Relaxed structures: Hf2B3

In Hf2B3, one B atom in 30 (site 3 of 3) was replaced by Al or Ga. All runs used one cell of 50 atoms, in which the atoms and the lattice relaxed.

Al substituting for B (site 3 of 3) in Hf2B3 (Cmcm), 1 in 30, relaxed in r2SCAN:
50
Lattice="-3.4987 0 -6.3846 6.9979 0 -3.1927 1.7493 -10.123 3.1923" pbc="T T T"
B 1.742 -3.231 -7.178
Hf 0 -1.374 -7.183
Hf 3.503 -1.371 -7.182
Hf 5.249 -8.778 -5.587
B 3.482 -6.93 -5.573
Hf -0.005 -4.071 -5.568
Hf 3.489 -4.079 -5.596
B -1.736 -2.28 -5.591
B 1.748 -2.283 -5.584
B 5.249 -2.28 -5.587
B -1.745 -0.47 -5.593
B 1.75 -0.462 -5.586
B 5.249 -0.455 -5.587
Hf 5.169 -6.011 -4.082
B 0.001 -9.676 -3.991
B 3.498 -9.676 -3.99
B 0.004 -7.848 -4.007
B 3.495 -7.848 -3.974
Hf 1.75 -6.034 -3.991
B -1.743 -3.22 -3.985
B 1.75 -3.224 -3.991
B 5.243 -3.22 -3.996
Hf 0.001 -1.371 -3.989
Hf 3.498 -1.371 -3.992
Hf -1.67 -6.011 -3.899
Hf 1.754 -8.772 -2.408
Hf 5.235 -8.781 -2.396
B 0.018 -6.93 -2.408
B 3.513 -6.92 -2.4
Al 6.998 -6.678 -2.395
Hf 0.01 -4.079 -2.385
Hf 3.504 -4.071 -2.414
Hf 6.998 -4.004 -2.395
B 1.751 -2.283 -2.398
B 5.235 -2.28 -2.39
B 1.749 -0.462 -2.395
B 5.245 -0.47 -2.388
B 0.007 -7.895 -0.91
Hf 1.837 -6.01 -0.888
B 0.004 -9.681 -0.814
B 3.499 -9.672 -0.798
B 6.994 -9.681 -0.783
B 3.499 -7.849 -0.798
B 1.758 -3.231 -0.803
Hf -0.004 -1.371 -0.799
B 6.99 -7.895 -0.687
Hf 5.161 -6.01 -0.709
Hf 1.763 -8.781 0.8
Hf 5.244 -8.772 0.812
B 3.485 -6.92 0.804

Al substituting for B (site 3 of 3) in Hf2B3 (Cmcm), 1 in 30, relaxed in PBEsol:
50
Lattice="-3.4707 0 -6.358 6.9427 0 -3.1798 1.7353 -10.0751 3.179" pbc="T T T"
Hf 0.001 -1.368 -7.153
Hf 3.475 -1.365 -7.153
B 1.726 -3.22 -7.148
Hf 5.207 -8.736 -5.564
B 3.452 -6.891 -5.551
Hf 3.461 -4.061 -5.576
B -1.721 -2.273 -5.567
B 1.734 -2.277 -5.56
B 5.207 -2.274 -5.564
B -1.731 -0.468 -5.57
B 1.737 -0.46 -5.563
B 5.207 -0.454 -5.564
Hf -0.008 -4.054 -5.544
Hf 5.127 -5.979 -4.069
B 0.001 -9.63 -3.974
B 3.471 -9.63 -3.975
B 0.003 -7.807 -3.988
B 3.469 -7.807 -3.96
Hf 1.736 -6.006 -3.974
B -1.729 -3.209 -3.967
B 1.736 -3.216 -3.974
B 5.2 -3.209 -3.981
Hf 0.002 -1.366 -3.973
Hf 3.47 -1.366 -3.975
Hf -1.655 -5.979 -3.879
Hf 1.742 -8.73 -2.398
Hf 5.193 -8.74 -2.387
B 0.02 -6.891 -2.397
B 3.492 -6.881 -2.392
Al 6.943 -6.641 -2.385
Hf 0.011 -4.061 -2.372
Hf 3.48 -4.054 -2.404
Hf 6.943 -3.982 -2.385
B 1.738 -2.277 -2.388
B 5.193 -2.273 -2.381
B 1.735 -0.46 -2.385
B 5.203 -0.468 -2.379
B 0.008 -7.856 -0.906
Hf 1.823 -5.979 -0.889
B 0.005 -9.636 -0.809
B 3.471 -9.626 -0.795
B 6.938 -9.636 -0.781
B 3.471 -7.808 -0.795
B 1.746 -3.22 -0.8
Hf -0.003 -1.365 -0.795
B 6.935 -7.856 -0.684
Hf 5.119 -5.979 -0.701
Hf 1.749 -8.74 0.796
Hf 5.201 -8.73 0.808
B 3.451 -6.881 0.802

Ga substituting for B (site 3 of 3) in Hf2B3 (Cmcm), 1 in 30, relaxed in r2SCAN:
50
Lattice="-3.4985 0 -6.3826 6.9978 0 -3.1918 1.7492 -10.1127 3.1913" pbc="T T T"
B 1.745 -3.233 -7.178
Hf 0 -1.373 -7.181
Hf 3.502 -1.37 -7.18
Hf 5.249 -8.765 -5.585
B 3.485 -6.916 -5.57
Hf -0.004 -4.071 -5.566
Hf 3.49 -4.074 -5.589
B -1.739 -2.28 -5.589
B 1.748 -2.283 -5.583
B 5.249 -2.279 -5.585
B -1.746 -0.469 -5.59
B 1.749 -0.463 -5.585
B 5.249 -0.453 -5.585
Hf 5.176 -6 -4.07
B 0.001 -9.666 -3.99
B 3.498 -9.666 -3.989
B 0.002 -7.835 -4.003
B 3.497 -7.835 -3.975
Hf 1.75 -6.023 -3.989
B -1.747 -3.222 -3.986
B 1.75 -3.22 -3.989
B 5.246 -3.222 -3.993
Hf 0.001 -1.37 -3.988
Hf 3.498 -1.37 -3.99
Hf -1.676 -6 -3.908
Hf 1.756 -8.76 -2.407
Hf 5.227 -8.774 -2.395
B 0.015 -6.916 -2.409
B 3.51 -6.903 -2.399
Ga 6.998 -6.702 -2.394
Hf 0.01 -4.074 -2.39
Hf 3.504 -4.071 -2.412
Hf 6.998 -4.014 -2.394
B 1.751 -2.283 -2.396
B 5.239 -2.28 -2.39
B 1.75 -0.463 -2.394
B 5.245 -0.469 -2.388
B 0.007 -7.888 -0.918
Hf 1.829 -6 -0.878
B 0.004 -9.669 -0.812
B 3.499 -9.662 -0.798
B 6.994 -9.669 -0.784
B 3.499 -7.836 -0.798
B 1.754 -3.233 -0.801
Hf -0.002 -1.37 -0.799
B 6.991 -7.888 -0.678
Hf 5.169 -6 -0.718
Hf 1.771 -8.774 0.799
Hf 5.242 -8.76 0.811
B 3.488 -6.903 0.803

Ga substituting for B (site 3 of 3) in Hf2B3 (Cmcm), 1 in 30, relaxed in PBEsol:
50
Lattice="-3.4704 0 -6.3559 6.9425 0 -3.1789 1.7352 -10.0644 3.178" pbc="T T T"
Hf 0.001 -1.367 -7.151
Hf 3.474 -1.364 -7.151
B 1.73 -3.223 -7.148
Hf 5.207 -8.723 -5.562
Hf 3.462 -4.056 -5.568
B -1.725 -2.273 -5.565
B 1.734 -2.277 -5.559
B 5.207 -2.273 -5.562
B -1.732 -0.467 -5.567
B 1.736 -0.461 -5.562
B 5.207 -0.452 -5.562
B 3.455 -6.876 -5.548
Hf -0.007 -4.052 -5.543
Hf 5.134 -5.968 -4.056
B 0.001 -9.619 -3.972
B 3.471 -9.619 -3.973
B 0.002 -7.794 -3.985
B 3.47 -7.794 -3.961
Hf 1.736 -5.995 -3.973
B -1.733 -3.211 -3.968
B 1.736 -3.212 -3.973
B 5.204 -3.211 -3.978
Hf 0.002 -1.365 -3.972
Hf 3.47 -1.365 -3.974
Hf -1.662 -5.968 -3.889
Hf 1.743 -8.717 -2.396
Hf 5.187 -8.731 -2.385
B 0.017 -6.876 -2.398
B 3.487 -6.865 -2.391
Ga 6.942 -6.664 -2.384
Hf 0.01 -4.056 -2.378
Hf 3.479 -4.052 -2.403
Hf 6.942 -3.994 -2.384
B 1.738 -2.277 -2.386
B 5.197 -2.273 -2.381
B 1.736 -0.461 -2.384
B 5.204 -0.467 -2.379
B 0.007 -7.847 -0.913
Hf 1.815 -5.969 -0.879
B 0.004 -9.624 -0.807
B 3.471 -9.616 -0.795
B 6.938 -9.624 -0.783
B 3.471 -7.795 -0.795
B 1.742 -3.223 -0.798
Hf -0.002 -1.364 -0.795
B 6.935 -7.847 -0.677
Hf 5.127 -5.969 -0.711
Hf 1.755 -8.731 0.795
Hf 5.199 -8.717 0.806
B 3.455 -6.865 0.801
